Relaxed crystal structures

Fe2MoO4 (Imma), relaxed in r2SCAN+U:
{"group": "Imma", "cell": {"a": 6.051, "b": 5.995, "c": 8.935}, "sites": [["Mo", "4a", 0, 0, 0], ["Fe", "4d", 0.25, 0.25, 0.75], ["Fe", "4e", 0, 0.25, 0.376], ["O", "8h", 0, 0.9808, 0.2383], ["O", "8i", 0.2475, 0.25, 0.9772]]}

RbFeO2 (I-42d), relaxed in r2SCAN+U:
{"group": "I-42d", "cell": {"a": 5.813, "c": 8.028}, "sites": [["Fe", "4a", 0, 0, 0], ["Rb", "4b", 0, 0, 0.5], ["O", "8d", 0.1054, 0.25, 0.125]]}

Fe2O3 (Cm), relaxed in r2SCAN+U:
{"group": "Cm", "cell": {"a": 10.268, "b": 5.936, "c": 9.049, "beta": 126.06}, "sites": [["Fe", "2a", 0, 0, 0], ["Fe", "2a", 0.0222, 0, 0.3546], ["Fe", "2a", -0.032, 0, 0.6338], ["Fe", "4b", 0.2498, 0.2544, -0.0066], ["Fe", "2a", 0.3696, 0, 0.7503], ["Fe", "2a", 0.393, 0, 0.4149], ["Fe", "2a", 0.1306, 0.5, 0.2482], ["O", "2a", 0.2468, 0, 0.149], ["O", "2a", 0.2461, 0, 0.8437], ["O", "2a", 0.2619, 0, 0.4984], ["O", "2a", 0.2607, 0.5, 0.1587], ["O", "2a", 0.2692, 0.5, 0.8698], ["O", "2a", 0.2504, 0.5, 0.4904], ["O", "4b", 0.9996, 0.2331, 0.1651], ["O", "4b", 0.0074, 0.2351, 0.8378], ["O", "4b", -0.0017, 0.2247, 0.4931]]}
